Relaxed structures from a DFT study of these cases:
- a 2-atom Cu cluster on monolayer 1T-PtSe2
- a single Cu adatom on monolayer 1T-PtSe2
- a 3-atom Cu cluster on monolayer 1T-PtSe2
- a 4-atom Cu cluster on monolayer 1T-PtSe2
- a 5-atom Cu cluster on monolayer 1T-PtSe2
- a 6-atom Cu cluster on monolayer 1T-PtSe2

They can include metastable forms and reference structures, such as a clean host or a free molecule. Learned potentials proposed many of the starting structures, and made any amorphous part.

A slab (CuPt16Se32, net moment 1 μB), relaxed in r2SCAN+rVV10:
49
Lattice="14.7368 0 0 7.3684 12.7624 0 0 0 21.2" pbc="T T F"
Se 16.573 5.358 1.942
Se 14.769 8.483 1.942
Se 18.405 8.499 1.948
Se 3.682 2.103 2.018
Se 7.369 2.127 1.998
Se 11.053 2.127 1.999
Se 14.742 2.111 2.018
Se 5.533 5.311 1.984
Se 9.211 5.318 1.998
Se 12.887 5.313 1.989
Se 7.383 8.518 2.013
Se 11.041 8.521 2.017
Se 9.211 11.699 2.037
Se 12.872 11.709 2.018
Se 16.576 11.708 1.984
Se 20.279 11.707 2.013
Pt 7.369 0 3.323
Pt 11.05 -0.001 3.322
Pt 5.527 3.191 3.323
Pt 9.211 3.191 3.324
Pt 12.895 3.192 3.325
Pt 16.581 3.215 3.313
Pt 7.367 6.38 3.322
Pt 11.054 6.381 3.325
Pt 14.741 6.383 3.293
Pt 18.417 6.385 3.287
Pt 12.916 9.561 3.313
Pt 16.58 9.566 3.287
Pt 20.245 9.561 3.316
Pt 3.687 0.001 3.369
Pt 14.732 0.003 3.361
Pt 9.211 9.566 3.361
Se 9.212 1.061 4.647
Se 3.679 4.274 4.628
Se 7.367 4.256 4.647
Se 11.055 4.256 4.649
Se 14.74 4.274 4.637
Se 5.51 7.438 4.633
Se 12.913 7.437 4.637
Se 16.581 7.446 4.616
Se 14.752 10.621 4.628
Se 18.407 10.624 4.633
Se 1.841 1.036 4.744
Se 5.54 1.072 4.664
Se 12.882 1.069 4.662
Se 9.209 7.43 4.661
Se 7.376 10.64 4.722
Se 11.028 10.648 4.744
Cu 9.205 11.696 5.867

A slab (CuPt16Se32, net moment 0.5 μB), relaxed in r2SCAN+rVV10:
49
Lattice="14.7368 0 0 7.3684 12.7624 0 0 0 21.2" pbc="T T F"
Se 3.728 2.1 1.946
Se 7.34 2.113 1.952
Se 11.066 2.137 2.012
Se 14.724 2.138 2.014
Se 5.527 5.325 1.99
Se 9.225 5.323 2.013
Se 12.894 5.317 2.025
Se 16.564 5.322 2.012
Se 7.368 8.509 2.001
Se 11.055 8.493 2.014
Se 14.734 8.492 2.011
Se 18.422 8.509 1.999
Se 9.204 11.695 1.994
Se 12.891 11.738 1.95
Se 16.585 11.696 1.988
Se 20.264 11.698 2.001
Pt 0.001 0 3.326
Pt 3.688 0.001 3.301
Pt 7.364 0.004 3.294
Pt 11.051 0 3.324
Pt 1.864 3.178 3.309
Pt 5.528 3.186 3.298
Pt 9.191 3.18 3.315
Pt 3.685 6.38 3.323
Pt 7.367 6.381 3.325
Pt 5.526 9.572 3.326
Pt 9.21 9.573 3.327
Pt 12.894 9.595 3.313
Pt 16.578 9.573 3.323
Pt 12.894 3.186 3.356
Pt 11.048 6.383 3.355
Pt 14.741 6.384 3.354
Se 1.858 1.06 4.636
Se 5.527 1.063 4.626
Se 9.194 1.058 4.635
Se 3.696 4.241 4.633
Se 7.356 4.245 4.638
Se 5.526 7.442 4.649
Se 18.418 10.637 4.648
Se 11.056 10.65 4.639
Se 14.732 10.652 4.633
Se 12.894 1.051 4.661
Se 11.071 4.265 4.722
Se 14.71 4.272 4.727
Se 12.896 7.419 4.722
Se 9.2 7.45 4.661
Se 16.59 7.451 4.658
Se 7.369 10.636 4.65
Cu 12.893 5.316 5.876

A slab (CuPt16Se32, net moment 0.5 μB), relaxed in PBEsol:
49
Lattice="14.8016 0 0 7.4008 12.8186 0 0 0 21.2933" pbc="T T F"
Se 3.741 2.112 1.999
Se 7.369 2.12 2.002
Se 5.551 5.346 2.037
Se 7.401 8.546 2.043
Se 18.502 8.546 2.042
Se 9.247 11.748 2.038
Se 16.656 11.748 2.035
Se 12.949 11.79 2.001
Se 20.352 11.751 2.042
Se 11.111 2.147 2.056
Se 14.792 2.147 2.057
Se 9.264 5.344 2.057
Se 12.951 5.341 2.061
Se 16.638 5.344 2.056
Se 11.106 8.533 2.057
Se 14.797 8.532 2.055
Pt 0.001 0 3.339
Pt 3.704 0.001 3.321
Pt 7.397 0.003 3.316
Pt 11.1 0 3.338
Pt 1.869 3.193 3.329
Pt 5.552 3.201 3.319
Pt 9.234 3.195 3.333
Pt 3.701 6.408 3.338
Pt 7.4 6.409 3.339
Pt 5.551 9.614 3.337
Pt 9.251 9.615 3.339
Pt 12.951 9.634 3.332
Pt 16.651 9.615 3.337
Pt 12.951 3.203 3.366
Pt 11.099 6.41 3.366
Pt 14.803 6.411 3.366
Se 1.864 1.065 4.623
Se 5.552 1.068 4.617
Se 9.237 1.064 4.622
Se 12.951 1.058 4.642
Se 3.71 4.262 4.622
Se 7.39 4.264 4.625
Se 5.55 7.476 4.632
Se 9.242 7.483 4.643
Se 16.661 7.483 4.641
Se 7.402 10.683 4.632
Se 11.104 10.695 4.625
Se 14.798 10.697 4.621
Se 18.501 10.683 4.631
Se 11.128 4.288 4.701
Se 14.77 4.292 4.704
Se 12.952 7.445 4.702
Cu 12.951 5.34 5.852

A slab (CuPt16Se32, net moment 0.5 μB), relaxed in rev-vdW-DF2:
49
Lattice="14.8747 0 0 7.4374 12.8819 0 0 0 21.3984" pbc="T T F"
Se 3.761 2.121 1.976
Se 7.404 2.129 1.981
Se 11.167 2.156 2.042
Se 14.864 2.157 2.043
Se 5.578 5.375 2.021
Se 9.31 5.372 2.043
Se 16.72 5.371 2.042
Se 7.437 8.587 2.03
Se 11.16 8.574 2.043
Se 14.87 8.573 2.042
Se 18.593 8.587 2.03
Se 9.29 11.806 2.022
Se 13.013 11.85 1.98
Se 16.739 11.806 2.019
Se 20.453 11.809 2.03
Se 13.015 5.368 2.052
Pt 3.722 0.001 3.332
Pt 7.433 0.003 3.329
Pt 1.88 3.208 3.343
Pt 5.579 3.216 3.329
Pt 9.279 3.21 3.346
Pt 13.015 9.683 3.346
Pt 0.001 0 3.357
Pt 11.154 0 3.357
Pt 13.015 3.219 3.384
Pt 3.719 6.44 3.357
Pt 7.436 6.44 3.358
Pt 11.154 6.442 3.384
Pt 14.877 6.442 3.385
Pt 5.578 9.662 3.355
Pt 9.297 9.663 3.356
Pt 16.733 9.663 3.354
Se 1.875 1.071 4.669
Se 5.578 1.074 4.659
Se 9.281 1.071 4.668
Se 13.015 1.064 4.692
Se 3.73 4.281 4.667
Se 7.426 4.282 4.67
Se 5.577 7.514 4.682
Se 9.288 7.52 4.693
Se 16.743 7.521 4.691
Se 7.438 10.735 4.682
Se 11.16 10.75 4.671
Se 18.592 10.735 4.681
Se 14.87 10.75 4.667
Se 11.185 4.31 4.752
Se 14.842 4.313 4.755
Se 13.016 7.48 4.753
Cu 13.016 5.366 5.972

A slab (Cu2Pt16Se32), relaxed in r2SCAN+rVV10:
50
Lattice="14.7368 0 0 7.3684 12.7624 0 0 0 21.2" pbc="T T F"
Se 3.674 2.254 1.876
Se 16.688 5.242 1.872
Se 7.379 2.101 2.002
Se 11.045 2.113 2.018
Se 14.723 2.119 1.993
Se 5.54 5.324 1.952
Se 9.234 5.325 2.031
Se 12.86 5.336 2.021
Se 7.385 8.525 2.03
Se 11.029 8.495 2.046
Se 14.734 8.513 1.985
Se 18.403 8.53 2.001
Se 9.209 11.661 2.019
Se 12.898 11.694 1.984
Se 16.57 11.694 2.037
Se 20.246 11.7 2.017
Pt 3.688 0.041 3.249
Pt 14.776 6.362 3.247
Pt 7.35 0.012 3.348
Pt 1.844 3.191 3.284
Pt 5.522 3.206 3.272
Pt 9.206 3.185 3.337
Pt 12.892 3.191 3.328
Pt 3.696 6.369 3.271
Pt 7.361 6.377 3.334
Pt 16.58 9.55 3.348
Pt 12.891 9.57 3.297
Pt 20.256 9.571 3.336
Pt 7.367 12.76 3.327
Pt 11.04 6.379 3.398
Pt 9.201 9.563 3.395
Pt 18.415 12.759 3.357
Se 1.861 1.077 4.611
Se 5.487 1.097 4.604
Se 7.35 4.247 4.645
Se 3.689 4.257 4.595
Se 14.759 4.263 4.61
Se 5.51 7.432 4.644
Se 16.589 7.392 4.603
Se 9.199 1.07 4.676
Se 12.904 1.069 4.659
Se 11.05 4.234 4.678
Se 12.93 7.441 4.735
Se 7.348 10.644 4.676
Se 14.731 10.633 4.708
Se 18.421 10.622 4.675
Se 11.063 10.668 4.734
Se 9.196 7.441 4.766
Cu 10.948 8.417 6.04
Cu 12.956 9.616 5.973

A slab (Cu2Pt16Se32), relaxed in r2SCAN+rVV10:
50
Lattice="14.7368 0 0 7.3684 12.7624 0 0 0 21.2" pbc="T T F"
Se 9.188 5.496 1.82
Se 7.419 8.474 1.892
Se 11.044 8.527 1.905
Se 3.685 2.124 2.013
Se 7.375 2.076 2.043
Se 11.038 2.068 2.036
Se 14.738 2.128 2.005
Se 5.515 5.297 1.984
Se 12.9 5.301 1.96
Se 16.578 5.305 1.996
Se 14.769 8.529 2.025
Se 18.385 8.526 2.026
Se 9.214 11.726 1.979
Se 12.942 11.727 2.046
Se 20.217 11.729 2.034
Se 16.583 11.69 2.134
Pt 9.209 3.271 3.213
Pt 11.045 6.405 3.234
Pt 0.003 0 3.326
Pt 1.842 3.189 3.334
Pt 5.533 3.189 3.335
Pt 12.884 3.191 3.318
Pt 3.685 6.374 3.319
Pt 7.366 6.392 3.267
Pt 14.73 6.373 3.31
Pt 5.551 9.567 3.278
Pt 9.214 9.569 3.255
Pt 12.872 9.566 3.304
Pt 11.053 12.761 3.336
Pt 16.579 9.547 3.422
Pt 18.434 12.744 3.437
Pt 14.734 12.752 3.436
Se 7.397 4.293 4.595
Se 11.018 4.302 4.564
Se 14.723 4.259 4.64
Se 5.547 7.443 4.617
Se 12.866 7.431 4.609
Se 9.215 7.452 4.571
Se 7.384 10.608 4.603
Se 11.03 10.614 4.625
Se 1.842 1.055 4.653
Se 5.502 1.073 4.705
Se 12.927 1.08 4.693
Se 3.693 4.258 4.651
Se 16.573 7.387 4.677
Se 9.224 1.175 4.826
Se 14.694 10.508 4.783
Se 18.459 10.51 4.792
Cu 15.418 12.275 6.07
Cu 17.74 12.268 6.084

A slab (Cu2Pt16Se32), relaxed in r2SCAN+rVV10:
50
Lattice="14.7368 0 0 7.3684 12.7624 0 0 0 21.2" pbc="T T F"
Se 18.403 8.533 1.936
Se 16.646 11.632 1.887
Se 20.188 11.649 1.876
Se 7.333 2.147 2.01
Se 11.053 2.14 1.974
Se 14.775 2.147 2.024
Se 3.685 2.157 2.048
Se 5.537 5.294 2.022
Se 9.223 5.334 2.011
Se 12.887 5.33 2.016
Se 16.574 5.283 2.037
Se 7.399 8.516 2.004
Se 11.053 8.526 2.048
Se 14.701 8.51 2.018
Se 9.211 11.699 1.995
Se 12.891 11.692 1.995
Pt 3.691 0.007 3.295
Pt 9.211 3.192 3.314
Pt 12.894 3.19 3.321
Pt 3.686 6.383 3.317
Pt 7.374 6.39 3.33
Pt 14.735 6.384 3.339
Pt 16.579 9.567 3.291
Pt 20.248 9.571 3.268
Pt 14.767 12.741 3.26
Pt 22.066 12.739 3.259
Pt 18.419 12.751 3.257
Pt 1.849 3.2 3.407
Pt 5.527 3.207 3.391
Pt 11.054 6.389 3.356
Pt 9.19 9.586 3.359
Pt 12.911 9.583 3.366
Se 9.218 1.039 4.593
Se 12.88 1.038 4.599
Se 11.051 4.241 4.648
Se 5.516 7.463 4.627
Se 16.59 7.456 4.644
Se 7.314 10.645 4.617
Se 14.78 10.649 4.631
Se 18.422 10.636 4.587
Se 1.81 1.024 4.725
Se 5.573 1.051 4.721
Se 7.394 4.27 4.668
Se 14.714 4.263 4.68
Se 12.906 7.446 4.683
Se 9.201 7.452 4.676
Se 11.054 10.657 4.723
Se 3.709 4.258 4.772
Cu 11.116 12.75 5.972
Cu 3.449 2.317 6.114

A slab (Cu2Pt16Se32), relaxed in r2SCAN+rVV10:
50
Lattice="14.7368 0 0 7.3684 12.7624 0 0 0 21.2" pbc="T T F"
Se 3.692 2.121 2.015
Se 7.369 2.131 2.007
Se 11.043 2.122 2.013
Se 14.736 2.131 2.002
Se 5.521 5.322 1.986
Se 9.212 5.323 1.984
Se 12.898 5.316 2.002
Se 16.574 5.315 2.003
Se 7.367 8.508 1.976
Se 11.055 8.506 1.987
Se 14.735 8.518 2.016
Se 18.422 8.502 1.987
Se 9.209 11.701 1.985
Se 12.891 11.697 2.008
Se 16.582 11.697 2.006
Se 20.269 11.697 1.984
Pt 7.37 0.001 3.31
Pt 1.843 3.189 3.331
Pt 5.532 3.202 3.33
Pt 9.204 3.203 3.331
Pt 12.893 3.19 3.329
Pt 3.684 6.381 3.32
Pt 7.368 6.38 3.307
Pt 11.052 6.383 3.316
Pt 14.736 6.383 3.331
Pt 5.525 9.571 3.308
Pt 9.21 9.572 3.305
Pt 12.882 9.573 3.335
Pt 16.592 9.571 3.331
Pt 7.369 12.761 3.316
Pt 11.047 12.751 3.334
Pt 18.429 12.751 3.33
Se 12.901 1.058 4.648
Se 11.051 4.262 4.649
Se 5.532 7.447 4.634
Se 9.205 7.448 4.631
Se 7.369 10.629 4.631
Se 1.837 1.058 4.651
Se 5.508 1.075 4.696
Se 9.233 1.075 4.697
Se 3.686 4.261 4.651
Se 7.368 4.273 4.654
Se 14.736 4.254 4.652
Se 12.887 7.443 4.652
Se 16.586 7.443 4.652
Se 11.034 10.625 4.657
Se 14.739 10.613 4.697
Se 18.437 10.626 4.654
Cu 14.741 12.757 5.97
Cu 7.401 0.072 8.189

A slab (Cu2Pt16Se32), relaxed in r2SCAN+rVV10:
50
Lattice="14.7368 0 0 7.3684 12.7624 0 0 0 21.2" pbc="T T F"
Se 3.695 2.204 1.874
Se 5.542 5.326 1.937
Se 16.658 5.285 1.87
Se 7.386 2.099 1.998
Se 11.046 2.114 2.015
Se 14.72 2.118 1.973
Se 9.237 5.322 2.032
Se 12.858 5.344 2.027
Se 7.384 8.528 2.031
Se 14.732 8.511 1.997
Se 18.405 8.537 1.998
Se 9.215 11.656 2.025
Se 12.896 11.693 1.997
Se 16.565 11.691 2.042
Se 20.248 11.7 2.015
Se 11.026 8.493 2.056
Pt 1.853 3.196 3.246
Pt 0 0 3.321
Pt 3.688 0.037 3.266
Pt 5.525 3.2 3.263
Pt 9.208 3.184 3.337
Pt 12.895 3.191 3.321
Pt 3.693 6.375 3.262
Pt 7.362 6.377 3.328
Pt 14.773 6.364 3.263
Pt 12.889 9.569 3.307
Pt 20.255 9.573 3.336
Pt 7.349 0.013 3.356
Pt 11.036 6.377 3.407
Pt 16.58 9.548 3.355
Pt 9.197 9.562 3.404
Pt 18.414 12.759 3.354
Se 1.859 1.089 4.599
Se 5.492 1.104 4.618
Se 7.346 4.247 4.638
Se 3.686 4.255 4.57
Se 14.769 4.257 4.597
Se 5.509 7.429 4.638
Se 16.597 7.394 4.616
Se 9.201 1.069 4.677
Se 12.905 1.069 4.652
Se 11.053 4.226 4.681
Se 12.931 7.435 4.744
Se 14.732 10.633 4.717
Se 18.421 10.624 4.677
Se 7.344 10.65 4.679
Se 11.058 10.672 4.742
Se 9.187 7.436 4.769
Cu 10.942 8.413 6.043
Cu 12.952 9.614 5.979

A slab (Cu2Pt16Se32), relaxed in r2SCAN+rVV10:
50
Lattice="14.7368 0 0 7.3684 12.7624 0 0 0 21.2" pbc="T T F"
Se 20.255 11.824 1.842
Se 11.041 2.146 1.932
Se 14.689 2.121 1.885
Se 3.719 2.143 2.009
Se 7.349 2.129 2.034
Se 16.58 5.329 1.989
Se 12.905 5.356 2.006
Se 7.365 8.452 2.036
Se 11.067 8.505 2.025
Se 14.754 8.498 2.049
Se 18.424 8.504 1.992
Se 9.225 11.682 1.968
Se 12.904 11.679 2.014
Se 16.563 11.668 1.999
Se 5.556 5.299 2.062
Se 9.183 5.344 2.055
Pt 14.731 0.013 3.24
Pt 20.264 9.634 3.233
Pt 11.054 0.018 3.254
Pt 9.216 3.189 3.336
Pt 12.889 3.192 3.264
Pt 16.552 3.18 3.265
Pt 3.684 6.372 3.303
Pt 9.208 9.57 3.326
Pt 11.052 12.757 3.314
Pt 14.742 12.751 3.337
Pt 5.534 3.174 3.397
Pt 7.371 6.365 3.433
Pt 11.057 6.384 3.353
Pt 14.74 6.361 3.361
Pt 12.903 9.566 3.359
Pt 16.604 9.579 3.358
Se 1.817 1.064 4.597
Se 9.235 1.053 4.639
Se 12.896 1.068 4.564
Se 11.07 4.235 4.646
Se 14.723 4.208 4.623
Se 7.344 10.671 4.585
Se 18.464 10.686 4.602
Se 5.523 1.026 4.675
Se 3.633 4.207 4.712
Se 12.899 7.434 4.686
Se 16.603 7.423 4.719
Se 5.489 7.505 4.739
Se 9.23 7.462 4.697
Se 11.042 10.642 4.653
Se 14.752 10.637 4.68
Se 7.363 4.194 4.783
Cu 3.698 6.288 5.976
Cu 5.943 5.547 6.089

A slab (Cu2Pt16Se32), relaxed in r2SCAN+rVV10:
50
Lattice="14.7368 0 0 7.3684 12.7624 0 0 0 21.2" pbc="T T F"
Se 3.688 2.129 1.987
Se 7.364 2.129 1.987
Se 11.048 2.124 2.002
Se 14.742 2.124 2.004
Se 5.526 5.322 2.003
Se 9.219 5.313 2.013
Se 12.895 5.323 2.003
Se 16.57 5.312 2.014
Se 7.365 8.506 2.002
Se 11.05 8.51 1.987
Se 14.74 8.511 1.987
Se 18.424 8.506 2.003
Se 9.212 11.695 1.987
Se 12.895 11.699 1.974
Se 16.577 11.694 1.986
Se 20.263 11.709 2.013
Pt 0.012 0 3.332
Pt 3.685 0 3.307
Pt 7.367 -0.001 3.307
Pt 11.04 -0.001 3.33
Pt 1.848 3.18 3.333
Pt 5.526 3.19 3.319
Pt 9.204 3.18 3.331
Pt 12.894 3.19 3.306
Pt 3.683 6.38 3.331
Pt 7.37 6.381 3.331
Pt 11.059 6.392 3.332
Pt 14.731 6.392 3.332
Pt 5.526 9.573 3.33
Pt 9.212 9.572 3.318
Pt 12.895 9.573 3.307
Pt 16.578 9.572 3.318
Se 5.526 1.058 4.635
Se 11.058 10.639 4.634
Se 14.732 10.639 4.635
Se 12.893 1.044 4.693
Se 1.859 1.053 4.655
Se 9.193 1.053 4.653
Se 3.689 4.249 4.653
Se 7.364 4.249 4.652
Se 11.034 4.264 4.694
Se 14.753 4.264 4.693
Se 5.526 7.445 4.654
Se 9.213 7.452 4.652
Se 12.895 7.465 4.655
Se 16.577 7.451 4.652
Se 7.376 10.634 4.651
Se 18.414 10.634 4.651
Cu 12.889 3.194 5.96
Cu 12.934 3.173 8.177

A slab (Cu2Pt16Se32), relaxed in PBEsol:
50
Lattice="14.8016 0 0 7.4008 12.8186 0 0 0 21.2933" pbc="T T F"
Se 14.754 2.13 1.93
Se 20.347 11.88 1.886
Se 3.735 2.149 2.048
Se 11.091 2.158 1.977
Se 16.64 5.348 2.015
Se 18.499 8.558 2.017
Se 9.266 11.73 2.015
Se 16.634 11.722 2.045
Se 7.387 2.136 2.081
Se 5.598 5.318 2.098
Se 9.218 5.369 2.117
Se 12.957 5.381 2.056
Se 7.4 8.478 2.09
Se 11.115 8.541 2.079
Se 14.821 8.535 2.102
Se 12.962 11.727 2.062
Pt 20.352 9.686 3.233
Pt 11.102 0.021 3.267
Pt 14.798 0.015 3.256
Pt 12.946 3.207 3.28
Pt 16.626 3.195 3.272
Pt 3.7 6.402 3.28
Pt 9.248 9.61 3.347
Pt 11.101 12.811 3.328
Pt 5.557 3.186 3.409
Pt 9.259 3.202 3.356
Pt 11.105 6.412 3.378
Pt 14.806 6.388 3.38
Pt 12.961 9.607 3.381
Pt 16.679 9.622 3.378
Pt 14.807 12.806 3.355
Pt 7.398 6.389 3.473
Se 1.828 1.072 4.58
Se 9.277 1.055 4.627
Se 12.953 1.073 4.55
Se 14.793 4.224 4.606
Se 11.121 4.251 4.636
Se 7.373 10.719 4.568
Se 11.09 10.689 4.641
Se 18.549 10.737 4.583
Se 5.544 1.029 4.66
Se 3.65 4.247 4.673
Se 16.694 7.445 4.693
Se 9.273 7.497 4.696
Se 12.959 7.466 4.679
Se 5.481 7.556 4.698
Se 14.817 10.684 4.671
Se 7.39 4.188 4.779
Cu 3.72 6.327 5.935
Cu 5.991 5.619 5.986

A slab (Cu2Pt16Se32), relaxed in rev-vdW-DF2:
50
Lattice="14.8747 0 0 7.4374 12.8819 0 0 0 21.3984" pbc="T T F"
Se 14.83 2.138 1.922
Se 20.444 11.928 1.885
Se 3.749 2.157 2.033
Se 11.143 2.16 1.969
Se 13.024 5.401 2.036
Se 16.728 5.377 2.014
Se 18.594 8.591 2.024
Se 9.312 11.795 2
Se 13.027 11.789 2.049
Se 16.718 11.782 2.038
Se 7.427 2.147 2.065
Se 5.605 5.348 2.071
Se 9.278 5.384 2.075
Se 7.436 8.541 2.054
Se 11.174 8.586 2.053
Se 14.895 8.578 2.088
Pt 11.156 0.016 3.297
Pt 14.87 0.012 3.279
Pt 13.009 3.22 3.299
Pt 16.707 3.209 3.296
Pt 3.72 6.429 3.324
Pt 20.455 9.722 3.271
Pt 11.157 12.877 3.348
Pt 5.581 3.208 3.416
Pt 9.303 3.219 3.373
Pt 7.44 6.427 3.441
Pt 11.161 6.442 3.381
Pt 14.876 6.418 3.396
Pt 9.296 9.66 3.354
Pt 13.025 9.656 3.394
Pt 16.76 9.671 3.399
Pt 14.88 12.873 3.376
Se 1.836 1.074 4.633
Se 13.017 1.078 4.605
Se 7.418 10.767 4.621
Se 18.639 10.783 4.646
Se 5.573 1.045 4.708
Se 9.319 1.065 4.682
Se 14.862 4.245 4.657
Se 3.664 4.256 4.723
Se 11.173 4.277 4.68
Se 9.313 7.529 4.718
Se 13.018 7.503 4.721
Se 5.545 7.563 4.743
Se 11.145 10.741 4.687
Se 14.887 10.738 4.72
Se 7.415 4.257 4.803
Se 16.766 7.486 4.753
Cu 3.72 6.358 6.052
Cu 5.992 5.611 6.193

A slab (Cu2Pt16Se32), relaxed in PBEsol:
50
Lattice="14.8016 0 0 7.4008 12.8186 0 0 0 21.2933" pbc="T T F"
Se 3.704 2.14 2.032
Se 7.398 2.14 2.032
Se 11.091 2.131 2.044
Se 14.811 2.131 2.044
Se 5.551 5.346 2.049
Se 12.951 5.352 2.044
Se 7.397 8.543 2.049
Se 11.096 8.546 2.032
Se 14.806 8.547 2.031
Se 18.506 8.544 2.049
Se 9.249 11.746 2.032
Se 16.653 11.746 2.032
Se 12.951 11.75 2.012
Se 9.262 5.335 2.062
Se 16.641 5.335 2.061
Se 20.352 11.763 2.062
Pt 0.013 0.001 3.349
Pt 3.701 -0.001 3.318
Pt 7.4 -0.001 3.318
Pt 11.089 0.001 3.349
Pt 1.856 3.193 3.349
Pt 5.551 3.204 3.333
Pt 9.245 3.193 3.35
Pt 12.952 3.205 3.309
Pt 3.699 6.409 3.347
Pt 7.402 6.408 3.348
Pt 11.108 6.42 3.35
Pt 14.795 6.42 3.348
Pt 5.551 9.616 3.348
Pt 9.252 9.614 3.334
Pt 12.951 9.615 3.317
Pt 16.651 9.614 3.333
Se 1.871 1.057 4.639
Se 5.55 1.061 4.616
Se 9.231 1.056 4.639
Se 3.705 4.268 4.638
Se 7.396 4.268 4.639
Se 5.55 7.478 4.64
Se 9.253 7.484 4.639
Se 12.952 7.501 4.638
Se 16.649 7.484 4.638
Se 7.408 10.681 4.639
Se 11.108 10.686 4.616
Se 14.795 10.686 4.616
Se 18.495 10.681 4.638
Se 12.951 1.059 4.677
Se 11.093 4.278 4.678
Se 14.81 4.278 4.676
Cu 12.948 3.207 5.937
Cu 12.981 3.192 8.156

A slab (Cu2Pt16Se32), relaxed in rev-vdW-DF2:
50
Lattice="14.8747 0 0 7.4374 12.8819 0 0 0 21.3984" pbc="T T F"
Se 3.722 2.148 2.015
Se 7.435 2.149 2.015
Se 11.154 2.146 2.038
Se 14.877 2.146 2.039
Se 5.578 5.372 2.03
Se 9.306 5.362 2.044
Se 13.015 5.37 2.038
Se 16.724 5.362 2.044
Se 7.434 8.586 2.031
Se 11.153 8.59 2.015
Se 14.877 8.591 2.014
Se 18.597 8.586 2.03
Se 9.297 11.805 2.015
Se 13.015 11.809 2
Se 16.733 11.805 2.014
Se 20.453 11.819 2.044
Pt 3.72 -0.001 3.336
Pt 7.436 -0.001 3.336
Pt 5.578 3.219 3.347
Pt 13.015 3.22 3.349
Pt 9.298 9.662 3.347
Pt 13.015 9.663 3.336
Pt 16.733 9.662 3.347
Pt 0.012 -0.001 3.364
Pt 11.143 -0.001 3.364
Pt 1.866 3.21 3.364
Pt 9.29 3.21 3.364
Pt 3.718 6.44 3.361
Pt 7.439 6.44 3.361
Pt 11.162 6.452 3.365
Pt 14.869 6.452 3.364
Pt 5.578 9.663 3.361
Se 1.879 1.062 4.687
Se 5.578 1.067 4.665
Se 9.277 1.062 4.687
Se 13.015 1.051 4.729
Se 3.725 4.289 4.683
Se 7.431 4.289 4.684
Se 11.136 4.306 4.729
Se 14.894 4.306 4.728
Se 5.578 7.514 4.685
Se 9.298 7.522 4.684
Se 13.016 7.537 4.687
Se 16.733 7.522 4.683
Se 7.445 10.732 4.684
Se 11.161 10.738 4.665
Se 14.87 10.738 4.665
Se 18.586 10.732 4.683
Cu 13.012 3.223 6.04
Cu 13.045 3.207 8.289

A slab (Cu3Pt16Se32, net moment 1 μB), relaxed in r2SCAN+rVV10:
51
Lattice="14.7368 0 0 7.3684 12.7624 0 0 0 21.2" pbc="T T F"
Se 9.182 5.375 1.899
Se 7.383 8.489 1.933
Se 10.996 8.489 1.886
Se 7.361 2.098 2.027
Se 11.069 2.098 1.981
Se 14.763 2.126 2.013
Se 5.504 5.32 2.004
Se 12.903 5.303 1.954
Se 16.598 5.302 2.015
Se 14.762 8.499 1.967
Se 18.456 8.519 2.032
Se 9.229 11.729 2.018
Se 12.9 11.73 2.028
Se 16.558 11.702 2.048
Se 20.251 11.694 2.041
Se 3.711 2.109 2.073
Pt 11.038 6.384 3.243
Pt 12.861 9.541 3.241
Pt 0.007 -0.001 3.341
Pt 9.22 3.225 3.26
Pt 12.902 3.191 3.305
Pt 3.688 6.385 3.347
Pt 7.361 6.395 3.288
Pt 14.735 6.371 3.3
Pt 5.562 9.564 3.346
Pt 9.203 9.568 3.276
Pt 16.566 9.554 3.347
Pt 7.36 0 3.378
Pt 11.051 0.009 3.358
Pt 1.857 3.187 3.36
Pt 5.552 3.206 3.366
Pt 11.054 12.739 3.392
Se 7.41 4.291 4.63
Se 11.047 4.278 4.585
Se 14.728 4.261 4.643
Se 9.216 7.447 4.585
Se 12.867 7.435 4.578
Se 14.652 10.542 4.646
Se 11.046 10.571 4.632
Se 1.837 1.056 4.691
Se 9.235 1.149 4.714
Se 12.905 1.076 4.656
Se 3.698 4.268 4.684
Se 5.549 7.44 4.66
Se 16.564 7.428 4.655
Se 7.395 10.625 4.653
Se 5.551 1.095 4.785
Se 18.338 10.676 4.769
Cu 7.44 0.417 6.16
Cu 16.962 11.986 6.259
Cu 14.951 11.017 6.945

A slab (Cu3Pt16Se32, net moment 1 μB), relaxed in r2SCAN+rVV10:
51
Lattice="14.7368 0 0 7.3684 12.7624 0 0 0 21.2" pbc="T T F"
Se 3.681 2.123 2.005
Se 7.381 2.098 2.023
Se 11.043 2.122 2.02
Se 14.728 2.132 2.002
Se 9.212 5.33 1.978
Se 12.895 5.309 2.003
Se 16.575 5.316 2.001
Se 5.525 5.366 1.961
Se 7.368 8.508 1.96
Se 11.054 8.513 1.997
Se 14.732 8.508 2.008
Se 18.462 8.482 1.96
Se 9.214 11.695 1.995
Se 12.901 11.702 2.031
Se 16.558 11.725 2.024
Se 20.277 11.692 1.975
Pt 5.521 3.213 3.312
Pt 9.205 3.222 3.336
Pt 12.892 3.189 3.338
Pt 16.575 3.192 3.328
Pt 3.689 6.384 3.313
Pt 7.372 6.391 3.303
Pt 11.05 6.382 3.315
Pt 14.736 6.378 3.329
Pt 5.537 9.569 3.302
Pt 9.204 9.568 3.315
Pt 12.88 9.561 3.343
Pt 16.597 9.556 3.313
Pt 18.447 12.742 3.334
Pt 7.368 12.759 3.314
Pt 11.035 12.757 3.34
Pt 14.729 12.759 3.383
Se 3.681 4.271 4.644
Se 7.347 4.278 4.647
Se 5.535 7.45 4.634
Se 9.206 7.445 4.639
Se 16.592 7.433 4.645
Se 7.367 10.631 4.638
Se 18.434 10.605 4.645
Se 1.829 1.062 4.652
Se 5.491 1.08 4.673
Se 9.24 1.081 4.679
Se 12.909 1.053 4.654
Se 11.051 4.271 4.655
Se 14.738 4.255 4.658
Se 12.887 7.434 4.654
Se 11.043 10.631 4.671
Se 14.734 10.599 4.675
Cu 6.163 0.644 6.821
Cu 8.487 0.666 6.821
Cu 14.679 11.42 6.813
